Monoclinic SrZnGa2O5 from first principles

SrZnGa2O5 was derived from SrZnB2O5 (C2; itself a constructed crystal) by replacing B by Ga.

r2SCAN: meta-GGA DFT (our DFT code), gave the structure
G0W0@r2SCAN: many-body GW (VASP), at the r2SCAN geometry
PBEsol: plane-wave DFT (our DFT code), relaxed for itself

Computing times, on virtual CPUs of a shared Intel Xeon server
Method | k-points | One run
r2SCAN (our DFT code) | 5×5×7 | 2.6 min on 1 CPU
PBEsol (our DFT code) | 5×5×7 | 93 s on 1 CPU
r2SCAN+D4 (our DFT code) | 5×5×7 | 74 s on 1 CPU
MVS (VASP) | 5×5×7 | not given
HSE06 (our DFT code) | 3×3×4 | 63 s on 1 CPU
DD-PBE0 (our DFT code) | 3×3×4 | 80 s on 1 CPU
G0W0@r2SCAN (VASP) | 3×3×5 | not given
evGW@r2SCAN (VASP) | 2×2×4 | not given
G0W0+BSE (VASP) | 5×5×7 | not given
One run is the wall time to compute the 9-atom cell from scratch, at fixed geometry with those k-points, plus any analysis of its bands, orbitals and charges, which differs between methods. One run of DD-PBE0 (our DFT code) leaves out the run for its permittivity. The time of a method with +BSE in its name includes its semilocal bands and screening, but not the run whose gap it borrows.

The cell's proportions changed by 37% as it relaxed. A machine-learned potential finds that this structure, once disturbed, distorts and gains at least 15 meV per atom. The G0W0@r2SCAN gap is rough, as its basis and k-mesh aren't fully converged.

The crystal is monoclinic (C2). Its primitive cell in extended XYZ format, in Å:
9
Lattice="3.5589 -5.1204 -0.0458 3.5589 5.1204 -0.0458 -0.7025 0 3.1687" pbc="T T T"
Ga 4.851 2.267 1.822
Ga 1.564 2.267 1.255
O 3.208 3.009 1.539
O 4.117 -2.127 2.629
O 2.299 -2.127 0.448
O 4.873 0.484 1.406
O 1.542 0.484 1.671
Zn 3.208 -0.54 1.539
Sr 3.559 4.772 -0.046

Property | Method and value
Band gap (eV) | r2SCAN gives 2.32, G0W0@r2SCAN gives 3.70, PBEsol gives 1.72
Formation energy (eV/atom) | r2SCAN gives −2.104, PBEsol gives −1.948
Volume per atom (Å³) | r2SCAN gives 12.80, PBEsol gives 12.73
Mean static permittivity | r2SCAN gives 14.9, PBEsol gives 17.4

In r2SCAN the valence edge is mainly O p; the conduction edge is mainly O s, Ga s and Sr s. evGW@r2SCAN tends to overestimate gaps. The self-consistent evGW@r2SCAN in the program VASP gives a band gap of 4.43 eV. Excitons were added by the Bethe-Salpeter equation (G0W0+BSE, in VASP), on r2SCAN bands moved rigidly to the gap of G0W0@r2SCAN. The equation's k-mesh and limited bands can put its refractive index 5% off, or 10% near the absorption edge. Too narrow a borrowed gap puts the excitons too low by as much, and an index too high. In G0W0+BSE, the mean refractive index at 589 nm is 2.02.

At 0 K, r2SCAN finds no imaginary vibration at the zone centre, though PBEsol finds it unstable against strain.